Relaxed structures from a DFT study of Mg on Ru's site at the intrinsic stacking fault on (111) in Ru (Fm-3m)

They can include metastable forms, forms that only their symmetry keeps from distorting, and reference structures, such as a clean host or a free molecule. Many lattices were held, and may come from another functional. Learned potentials proposed many of the starting structures, and made any amorphous part.

A periodic cell with the fault and a point defect at one site (1 Mg and 131 Ru atoms), relaxed in r2SCAN:
132
Lattice="8.0307 -4.6366 0 0 9.2731 0 0 0 23.9451" pbc="T T T"
Ru 4.016 -2.319 0.042
Ru 6.691 -2.318 0.046
Ru 0 0 0.046
Ru 2.677 0 0.046
Ru 5.355 0 0.042
Ru 1.338 2.318 0.046
Ru 4.016 2.319 0.046
Ru 6.692 2.317 0.042
Ru -0.001 4.638 0.042
Ru 2.677 4.638 0.042
Ru 5.353 4.637 0.042
Ru 1.338 6.954 0.046
Ru 5.357 -3.091 2.226
Ru 1.338 -0.773 2.222
Ru 4.014 -0.772 2.227
Ru 6.694 -0.776 2.226
Ru 0 1.545 2.222
Ru 2.677 1.545 2.222
Ru 5.351 1.546 2.226
Ru 1.338 3.862 2.227
Ru 4.014 3.861 2.226
Ru 6.694 3.865 2.227
Ru 0.002 6.185 2.226
Ru 2.675 6.185 2.226
Ru 5.345 -1.54 4.407
Ru 8.028 -1.542 4.408
Ru 1.338 0.773 4.415
Ru 4.02 0.774 4.408
Ru 6.692 0.773 4.43
Ru 2.68 3.094 4.408
Ru 5.363 3.096 4.407
Ru 8.029 3.087 4.408
Ru 1.338 5.399 4.407
Ru 4.015 5.409 4.43
Ru 6.688 5.41 4.408
Ru 2.678 7.723 4.408
Ru 6.695 -2.32 6.605
Ru 0.007 0.004 6.588
Ru 2.67 0.004 6.588
Ru 5.359 0 6.581
Ru 8.028 0.005 6.581
Ru 1.338 2.31 6.588
Ru 4.013 2.317 6.605
Ru 6.69 2.313 6.581
Ru 2.68 4.641 6.581
Ru 5.348 4.637 6.581
Ru 4.018 6.95 6.581
Ru 1.338 6.958 6.605
Ru 7.976 -3.06 8.719
Ru 2.731 1.577 8.719
Ru 1.338 8.438 8.719
Ru 5.364 -3.078 8.797
Ru 4.003 -0.765 8.818
Ru 6.686 -0.787 8.797
Ru 5.344 1.558 8.797
Ru 1.338 3.849 8.818
Ru 4.021 3.849 8.797
Ru 6.705 3.871 8.818
Ru 0.016 6.184 8.797
Ru 2.661 6.184 8.797
Mg 1.338 0.773 10.887
Ru 5.356 -1.547 10.968
Ru 8.025 -1.526 10.965
Ru 4.035 0.769 10.965
Ru 6.692 0.773 10.966
Ru 2.683 3.11 10.965
Ru 5.352 3.09 10.968
Ru 8.017 3.076 10.965
Ru 1.338 5.411 10.968
Ru 4.015 5.409 10.966
Ru 6.673 5.405 10.965
Ru 2.69 7.713 10.965
Ru 5.352 -3.089 13.078
Ru 1.338 -0.772 13.12
Ru 4.009 -0.769 13.07
Ru 6.689 -0.772 13.078
Ru 0 1.545 13.12
Ru 2.677 1.545 13.12
Ru 5.356 1.548 13.078
Ru 1.338 3.856 13.07
Ru 4.018 3.864 13.078
Ru 6.699 3.868 13.07
Ru 0.001 6.179 13.078
Ru 2.676 6.179 13.078
Ru 6.684 -3.848 15.25
Ru 5.358 -1.548 15.233
Ru 8.013 -1.546 15.25
Ru 1.338 0.773 15.214
Ru 4.024 0.789 15.25
Ru 6.692 0.773 15.241
Ru 2.695 3.09 15.25
Ru 5.349 3.088 15.233
Ru 1.338 5.415 15.233
Ru 4.015 5.409 15.241
Ru 0.01 7.712 15.25
Ru 2.667 7.712 15.25
Ru 4.014 -2.315 17.447
Ru 6.698 -2.321 17.441
Ru 5.35 0 17.447
Ru 4.01 2.315 17.441
Ru 6.694 2.322 17.447
Ru 0.002 4.633 17.447
Ru 2.675 4.633 17.447
Ru 5.358 4.636 17.447
Ru 1.338 6.961 17.441
Ru 2.684 -0.004 17.455
Ru 1.338 2.327 17.455
Ru 8.023 4.632 17.455
Ru 1.338 -0.77 19.619
Ru 4.016 -0.773 19.616
Ru 6.692 -0.771 19.621
Ru 0.002 1.544 19.619
Ru 2.675 1.544 19.619
Ru 5.355 1.545 19.621
Ru 8.029 1.545 19.621
Ru 1.338 3.864 19.616
Ru 4.016 3.865 19.621
Ru 6.692 3.864 19.616
Ru 2.678 6.181 19.621
Ru 5.352 6.181 19.621
Ru 6.693 -3.863 21.805
Ru 2.676 -1.545 21.805
Ru 5.354 -1.546 21.809
Ru 1.338 0.773 21.802
Ru 4.015 0.773 21.805
Ru 6.692 0.773 21.805
Ru 0 3.09 21.805
Ru 2.677 3.09 21.805
Ru 5.354 3.091 21.809
Ru 1.338 5.409 21.809
Ru 4.015 5.409 21.805
Ru 0.001 7.728 21.805

A periodic cell with the fault and a point defect at one site (1 Mg and 131 Ru atoms), relaxed in r2SCAN:
132
Lattice="8.0307 -4.6366 0 0 9.2731 0 0 0 23.9451" pbc="T T T"
Ru 4.014 -2.317 0.039
Ru 6.694 -2.318 0.039
Ru 0.002 0.001 0.04
Ru 2.677 0 0.038
Ru 5.352 0.001 0.04
Ru 1.338 2.318 0.038
Ru 4.015 2.318 0.038
Ru 6.69 2.319 0.039
Ru 0.001 4.635 0.039
Ru 2.677 4.635 0.04
Ru 5.353 4.635 0.039
Ru 1.34 6.956 0.039
Ru 5.354 -3.091 2.242
Ru 8.028 -3.093 2.215
Ru 4.019 -0.774 2.215
Ru 6.686 -0.769 2.218
Ru 2.677 1.546 2.221
Ru 5.357 1.543 2.215
Ru 1.339 3.867 2.215
Ru 4.015 3.867 2.215
Ru 6.699 3.868 2.218
Ru 0 6.182 2.242
Ru 2.677 6.174 2.218
Ru 1.335 8.499 2.215
Ru 6.685 -3.86 4.406
Ru 5.354 -1.554 4.406
Ru 8.027 -1.543 4.427
Ru 1.344 0.776 4.41
Ru 4.01 0.776 4.41
Ru 6.699 0.777 4.406
Ru 2.677 3.084 4.41
Ru 5.358 3.093 4.427
Ru 1.332 5.413 4.406
Ru 4.022 5.413 4.406
Ru 0 7.72 4.406
Ru 2.677 7.723 4.427
Ru 2.677 -0.047 6.524
Ru 1.298 2.342 6.524
Ru 4.056 2.342 6.524
Ru 6.706 -2.308 6.588
Ru 0.026 0.015 6.621
Ru 5.328 0.015 6.621
Ru 8.029 -0.017 6.588
Ru 6.678 2.329 6.588
Ru 2.677 4.607 6.621
Ru 5.356 4.619 6.588
Ru 1.354 6.962 6.588
Ru 3.999 6.962 6.588
Mg 2.677 1.546 8.736
Ru 5.354 -3.091 8.81
Ru 7.967 -3.103 8.799
Ru 4.058 -0.822 8.799
Ru 6.69 -0.771 8.805
Ru 5.418 1.533 8.799
Ru 1.317 3.925 8.799
Ru 4.037 3.925 8.799
Ru 6.695 3.865 8.805
Ru 0 6.182 8.81
Ru 2.677 6.179 8.805
Ru 1.296 8.451 8.799
Ru 2.677 -1.531 10.961
Ru 5.356 -1.546 10.974
Ru 1.338 0.772 11.004
Ru 4.016 0.772 11.004
Ru 6.694 0.772 10.974
Ru 0.013 3.084 10.961
Ru 2.677 3.092 11.004
Ru 5.341 3.084 10.961
Ru 8.029 3.09 10.974
Ru 1.339 5.411 10.974
Ru 4.015 5.411 10.974
Ru 6.691 5.408 10.974
Ru 5.354 -3.091 13.083
Ru 8.027 -3.091 13.085
Ru 4.018 -0.776 13.085
Ru 6.696 -0.775 13.07
Ru 2.677 1.546 13.086
Ru 5.358 1.545 13.085
Ru 1.337 3.867 13.085
Ru 4.017 3.867 13.085
Ru 6.689 3.862 13.07
Ru 0 6.182 13.083
Ru 2.677 6.186 13.07
Ru 1.336 8.497 13.085
Ru 2.677 -1.539 15.225
Ru 5.355 -1.542 15.245
Ru 1.332 0.769 15.241
Ru 4.022 0.769 15.241
Ru 6.69 0.77 15.245
Ru 0.006 3.088 15.225
Ru 2.677 3.099 15.241
Ru 5.348 3.088 15.225
Ru 8.03 3.094 15.245
Ru 1.342 5.409 15.245
Ru 4.012 5.409 15.245
Ru 6.694 5.407 15.245
Ru 4.017 -2.318 17.447
Ru 6.691 -2.32 17.447
Ru 2.677 0.003 17.447
Ru 5.357 -0.002 17.446
Ru 1.341 2.317 17.447
Ru 4.012 2.317 17.447
Ru 6.693 2.316 17.447
Ru 0.001 4.638 17.447
Ru 2.677 4.64 17.446
Ru 5.353 4.638 17.447
Ru 8.028 4.635 17.446
Ru 1.336 6.955 17.447
Ru 5.354 -3.091 19.609
Ru 1.34 -0.773 19.616
Ru 4.013 -0.773 19.616
Ru 6.694 -0.774 19.618
Ru 0.001 1.547 19.616
Ru 2.677 1.546 19.611
Ru 5.353 1.547 19.616
Ru 1.337 3.862 19.616
Ru 4.017 3.862 19.616
Ru 6.691 3.863 19.618
Ru 0 6.182 19.609
Ru 2.677 6.184 19.618
Ru 6.692 -3.863 21.802
Ru 5.354 -1.546 21.802
Ru 8.029 -1.545 21.805
Ru 1.338 0.772 21.804
Ru 4.016 0.772 21.804
Ru 6.693 0.773 21.802
Ru 2.677 3.092 21.804
Ru 5.355 3.092 21.805
Ru 1.338 5.409 21.802
Ru 4.016 5.409 21.802
Ru 0 7.727 21.802
Ru 2.677 7.726 21.805

A periodic cell with the fault and a point defect at one site (1 Mg and 131 Ru atoms), relaxed in r2SCAN:
132
Lattice="8.0307 -4.6366 0 0 9.2731 0 0 0 23.9451" pbc="T T T"
Ru 4.008 -2.314 0.036
Ru 6.693 -2.315 0.034
Ru 0 0 0.036
Ru 2.679 -0.002 0.034
Ru 1.338 2.321 0.034
Ru 4.023 2.322 0.036
Ru 6.689 2.317 0.034
Ru 0 4.628 0.036
Ru 5.351 4.635 0.034
Ru 1.341 6.954 0.034
Ru 5.354 0 0.056
Ru 2.677 4.637 0.056
Ru 5.356 -3.092 2.242
Ru 1.331 -0.769 2.225
Ru 4.024 -0.77 2.216
Ru 6.686 -0.767 2.216
Ru 0 1.537 2.225
Ru 2.675 1.545 2.242
Ru 5.352 1.537 2.216
Ru 1.345 3.87 2.216
Ru 4.007 3.866 2.216
Ru 6.699 3.868 2.225
Ru 0 6.184 2.242
Ru 2.679 6.173 2.216
Ru 6.654 -3.842 4.355
Ru 5.351 -1.56 4.413
Ru 2.652 -1.531 4.444
Ru 1.376 0.795 4.355
Ru 4.004 0.783 4.413
Ru 6.706 0.777 4.413
Ru 0 3.063 4.444
Ru 2.68 3.077 4.413
Ru 5.378 3.105 4.444
Ru 1.324 5.414 4.413
Ru 4.026 5.419 4.413
Ru 0 7.684 4.355
Ru 4.016 -2.318 6.591
Ru 6.658 -2.262 6.596
Mg 0 0 6.606
Ru 2.743 0.002 6.596
Ru 5.354 0 6.587
Ru 4.015 2.318 6.591
Ru 6.661 2.26 6.596
Ru 1.373 2.375 6.596
Ru 0 4.637 6.591
Ru 2.677 4.637 6.587
Ru 5.288 4.638 6.596
Ru 1.37 6.897 6.596
Ru 5.377 -3.104 8.787
Ru 3.996 -0.782 8.807
Ru 6.71 -0.785 8.807
Ru 2.654 1.532 8.787
Ru 5.356 1.567 8.807
Ru 1.321 3.851 8.807
Ru 4.035 3.855 8.807
Ru 0 6.209 8.787
Ru 2.675 6.204 8.807
Ru 1.38 -0.797 8.858
Ru 0 1.594 8.858
Ru 6.65 3.84 8.858
Ru 6.69 -3.862 10.97
Ru 2.68 -1.547 10.962
Ru 5.353 -1.547 10.969
Ru 1.341 0.774 10.97
Ru 4.015 0.774 10.969
Ru 6.694 0.772 10.969
Ru 0 3.094 10.962
Ru 2.678 3.09 10.969
Ru 5.351 3.09 10.962
Ru 1.337 5.409 10.969
Ru 4.016 5.411 10.969
Ru 0 7.725 10.97
Ru 5.355 -3.092 13.07
Ru 1.338 -0.772 13.079
Ru 4.016 -0.772 13.074
Ru 6.692 -0.773 13.074
Ru 0 1.545 13.079
Ru 2.676 1.545 13.07
Ru 5.354 1.545 13.074
Ru 1.339 3.864 13.074
Ru 4.015 3.865 13.074
Ru 6.693 3.864 13.079
Ru 0 6.183 13.07
Ru 2.676 6.182 13.074
Ru 6.695 -3.865 15.241
Ru 2.678 -1.546 15.23
Ru 5.35 -1.541 15.239
Ru 1.336 0.771 15.241
Ru 4.021 0.774 15.239
Ru 6.691 0.767 15.239
Ru 0 3.092 15.23
Ru 2.681 3.095 15.239
Ru 5.353 3.091 15.23
Ru 1.34 5.404 15.239
Ru 4.01 5.411 15.239
Ru 0 7.731 15.241
Ru 4.017 -2.319 17.44
Ru 6.692 -2.32 17.442
Ru 0 0 17.438
Ru 2.676 0.001 17.442
Ru 5.354 0 17.439
Ru 1.339 2.317 17.442
Ru 4.013 2.317 17.44
Ru 6.694 2.318 17.442
Ru 0 4.639 17.44
Ru 2.677 4.637 17.439
Ru 5.355 4.638 17.442
Ru 1.337 6.955 17.442
Ru 5.352 -3.09 19.612
Ru 1.339 -0.773 19.614
Ru 4.016 -0.772 19.613
Ru 6.691 -0.772 19.613
Ru 0 1.547 19.614
Ru 2.679 1.547 19.612
Ru 5.354 1.544 19.613
Ru 1.339 3.864 19.613
Ru 4.014 3.864 19.613
Ru 6.691 3.863 19.614
Ru 0 6.18 19.612
Ru 2.677 6.181 19.613
Ru 6.693 -3.864 21.8
Ru 2.677 -1.546 21.805
Ru 5.355 -1.548 21.801
Ru 1.338 0.772 21.8
Ru 4.013 0.773 21.801
Ru 6.694 0.775 21.801
Ru 0 3.091 21.805
Ru 2.676 3.089 21.801
Ru 5.354 3.091 21.805
Ru 1.337 5.412 21.801
Ru 4.018 5.409 21.801
Ru 0 7.728 21.8

A periodic cell with the fault and a point defect at one site (1 Mg and 131 Ru atoms), relaxed in r2SCAN:
132
Lattice="8.0307 -4.6366 0 0 9.2731 0 0 0 23.9451" pbc="T T T"
Ru 6.703 -2.311 0.037
Ru 8.03 -0.012 0.037
Ru 6.682 2.325 0.037
Ru 5.355 4.624 0.037
Ru 1.35 6.96 0.037
Ru 4.004 6.96 0.037
Ru 0.025 0.014 0.065
Ru 5.329 0.014 0.065
Ru 2.677 4.608 0.065
Ru 5.354 -3.091 2.23
Ru 7.963 -3.091 2.228
Ru 4.049 -0.832 2.228
Ru 6.693 -0.773 2.229
Mg 2.677 1.546 2.231
Ru 5.422 1.546 2.228
Ru 1.304 3.922 2.228
Ru 4.049 3.922 2.228
Ru 6.691 3.863 2.229
Ru 0 6.182 2.23
Ru 2.677 6.183 2.229
Ru 1.305 8.442 2.228
Ru 6.704 -3.871 4.428
Ru 2.677 -1.517 4.401
Ru 5.354 -1.532 4.428
Ru 6.68 0.766 4.428
Ru 0.024 3.077 4.401
Ru 5.33 3.077 4.401
Ru 1.35 5.402 4.428
Ru 4.003 5.402 4.428
Ru 0 7.741 4.428
Ru 1.3 0.751 4.481
Ru 4.054 0.751 4.481
Ru 2.677 3.135 4.481
Ru 6.687 -2.318 6.604
Ru 0 0 6.584
Ru 2.677 0.006 6.599
Ru 5.354 0 6.584
Ru 8.027 0.004 6.604
Ru 1.343 2.315 6.599
Ru 4.011 2.315 6.599
Ru 6.698 2.319 6.604
Ru 2.677 4.637 6.584
Ru 5.357 4.641 6.604
Ru 1.336 6.95 6.604
Ru 4.017 6.95 6.604
Ru 5.354 -3.091 8.79
Ru 8.029 -3.09 8.812
Ru 4.015 -0.775 8.812
Ru 6.698 -0.776 8.811
Ru 2.677 1.546 8.809
Ru 5.356 1.547 8.812
Ru 1.336 3.865 8.812
Ru 4.018 3.865 8.812
Ru 6.686 3.86 8.811
Ru 0 6.182 8.79
Ru 2.677 6.189 8.811
Ru 1.339 8.498 8.812
Ru 5.355 -1.546 10.967
Ru 8.03 -1.545 10.966
Ru 1.339 0.773 10.968
Ru 4.015 0.773 10.968
Ru 6.693 0.772 10.967
Ru 2.677 3.091 10.968
Ru 5.355 3.092 10.966
Ru 8.03 3.09 10.967
Ru 1.338 5.41 10.967
Ru 4.016 5.41 10.967
Ru 6.691 5.409 10.967
Ru 2.677 7.727 10.966
Ru 5.354 -3.091 13.07
Ru 1.338 -0.772 13.071
Ru 4.015 -0.772 13.071
Ru 6.692 -0.772 13.072
Ru 0 1.545 13.071
Ru 2.677 1.546 13.072
Ru 5.353 1.545 13.071
Ru 1.339 3.864 13.071
Ru 4.015 3.864 13.071
Ru 6.693 3.864 13.072
Ru 0 6.182 13.07
Ru 2.677 6.182 13.072
Ru 6.692 -3.863 15.232
Ru 5.353 -1.546 15.232
Ru 8.028 -1.544 15.233
Ru 1.338 0.772 15.234
Ru 4.016 0.772 15.234
Ru 6.693 0.774 15.232
Ru 2.677 3.092 15.234
Ru 5.356 3.093 15.233
Ru 1.337 5.409 15.232
Ru 4.017 5.409 15.232
Ru 0.001 7.727 15.232
Ru 2.677 7.725 15.233
Ru 4.014 -2.317 17.436
Ru 6.693 -2.318 17.436
Ru 0 0 17.438
Ru 2.677 0.001 17.436
Ru 5.354 0 17.438
Ru 1.339 2.318 17.436
Ru 4.015 2.318 17.436
Ru 6.691 2.319 17.436
Ru 0 4.635 17.436
Ru 2.677 4.637 17.438
Ru 5.354 4.635 17.436
Ru 1.339 6.956 17.436
Ru 5.354 -3.091 19.624
Ru 8.028 -3.092 19.603
Ru 4.017 -0.775 19.603
Ru 6.686 -0.769 19.604
Ru 2.677 1.546 19.606
Ru 5.356 1.545 19.603
Ru 1.338 3.866 19.603
Ru 4.016 3.866 19.603
Ru 6.698 3.867 19.604
Ru 0 6.182 19.624
Ru 2.677 6.175 19.604
Ru 1.336 8.499 19.603
Ru 5.357 -1.553 21.792
Ru 2.677 -1.544 21.815
Ru 1.344 0.776 21.8
Ru 4.009 0.776 21.8
Ru 6.7 0.774 21.792
Ru 0.001 3.09 21.815
Ru 2.677 3.084 21.8
Ru 5.352 3.09 21.815
Ru 8.028 3.084 21.792
Ru 1.333 5.415 21.792
Ru 4.02 5.415 21.792
Ru 6.685 5.411 21.792
Ru 2.677 -0.045 23.925
Ru 1.3 2.341 23.925
Ru 4.054 2.341 23.925

A periodic cell with the fault and a point defect at one site (1 Mg and 131 Ru atoms), relaxed in r2SCAN:
132
Lattice="8.0307 -4.6366 0 0 9.2731 0 0 0 23.9451" pbc="T T T"
Ru 4.015 -2.318 0.044
Ru 6.66 -2.262 0.044
Mg 0 0 0.044
Ru 2.741 0 0.044
Ru 5.354 0 0.044
Ru 4.015 2.318 0.044
Ru 6.66 2.262 0.044
Ru 1.371 2.374 0.044
Ru 0 4.637 0.044
Ru 2.677 4.637 0.044
Ru 5.289 4.637 0.044
Ru 1.371 6.899 0.044
Ru 5.378 -3.105 2.209
Ru 4.003 -0.782 2.236
Ru 6.707 -0.779 2.236
Ru 2.653 1.532 2.209
Ru 5.352 1.561 2.236
Ru 1.324 3.857 2.236
Ru 4.028 3.854 2.236
Ru 0 6.21 2.209
Ru 2.679 6.198 2.236
Ru 1.38 -0.797 2.29
Ru 0 1.594 2.29
Ru 6.651 3.84 2.29
Ru 6.701 -3.869 4.423
Ru 2.674 -1.544 4.41
Ru 5.351 -1.537 4.429
Ru 1.33 0.768 4.423
Ru 4.024 0.771 4.429
Ru 6.686 0.766 4.429
Ru 0 3.087 4.41
Ru 2.679 3.1 4.429
Ru 5.357 3.093 4.41
Ru 1.345 5.403 4.429
Ru 4.007 5.407 4.429
Ru 0 7.737 4.423
Ru 4.021 -2.322 6.6
Ru 6.689 -2.316 6.603
Ru 0 0 6.599
Ru 2.68 0.002 6.603
Ru 5.354 0 6.58
Ru 1.341 2.32 6.603
Ru 4.009 2.315 6.6
Ru 6.692 2.315 6.603
Ru 0 4.643 6.6
Ru 2.677 4.637 6.58
Ru 5.351 4.638 6.603
Ru 1.339 6.951 6.603
Ru 5.356 -3.092 8.802
Ru 1.339 -0.773 8.804
Ru 4.013 -0.773 8.803
Ru 6.694 -0.775 8.803
Ru 0 1.546 8.804
Ru 2.675 1.544 8.802
Ru 5.355 1.548 8.803
Ru 1.337 3.862 8.803
Ru 4.018 3.863 8.803
Ru 6.692 3.863 8.804
Ru 0 6.185 8.802
Ru 2.676 6.185 8.803
Ru 6.692 -3.863 10.963
Ru 2.677 -1.546 10.961
Ru 5.355 -1.545 10.964
Ru 1.339 0.773 10.963
Ru 4.015 0.772 10.964
Ru 6.692 0.773 10.964
Ru 0 3.092 10.961
Ru 2.676 3.091 10.964
Ru 5.353 3.091 10.961
Ru 1.339 5.41 10.964
Ru 4.015 5.409 10.964
Ru 0 7.727 10.963
Ru 5.353 -3.091 13.073
Ru 1.339 -0.773 13.07
Ru 4.015 -0.772 13.069
Ru 6.692 -0.773 13.069
Ru 0 1.546 13.07
Ru 2.677 1.546 13.073
Ru 5.355 1.545 13.069
Ru 1.339 3.863 13.069
Ru 4.015 3.865 13.069
Ru 6.692 3.863 13.07
Ru 0 6.181 13.073
Ru 2.676 6.182 13.069
Ru 6.692 -3.863 15.23
Ru 2.675 -1.544 15.232
Ru 5.355 -1.548 15.231
Ru 1.339 0.773 15.23
Ru 4.013 0.773 15.231
Ru 6.694 0.775 15.231
Ru 0 3.088 15.232
Ru 2.676 3.088 15.231
Ru 5.356 3.092 15.232
Ru 1.337 5.411 15.231
Ru 4.018 5.41 15.231
Ru 0 7.727 15.23
Ru 4.009 -2.315 17.434
Ru 6.692 -2.315 17.431
Ru 0 0 17.435
Ru 2.68 -0.002 17.431
Ru 1.339 2.322 17.431
Ru 4.021 2.322 17.434
Ru 6.689 2.316 17.431
Ru 0 4.63 17.434
Ru 5.351 4.635 17.431
Ru 1.341 6.953 17.431
Ru 5.354 0 17.453
Ru 2.677 4.637 17.453
Ru 5.357 -3.093 19.624
Ru 1.33 -0.768 19.61
Ru 4.024 -0.771 19.605
Ru 6.686 -0.766 19.605
Ru 0 1.536 19.61
Ru 2.674 1.544 19.624
Ru 5.351 1.537 19.605
Ru 1.345 3.87 19.605
Ru 4.007 3.866 19.605
Ru 6.701 3.869 19.61
Ru 0 6.186 19.624
Ru 2.679 6.174 19.605
Ru 6.651 -3.84 21.744
Ru 1.38 0.797 21.744
Ru 0 7.68 21.744
Ru 5.352 -1.561 21.798
Ru 2.653 -1.532 21.825
Ru 4.003 0.782 21.798
Ru 6.707 0.779 21.798
Ru 0 3.063 21.825
Ru 2.679 3.075 21.798
Ru 5.378 3.105 21.825
Ru 1.324 5.416 21.798
Ru 4.028 5.419 21.798
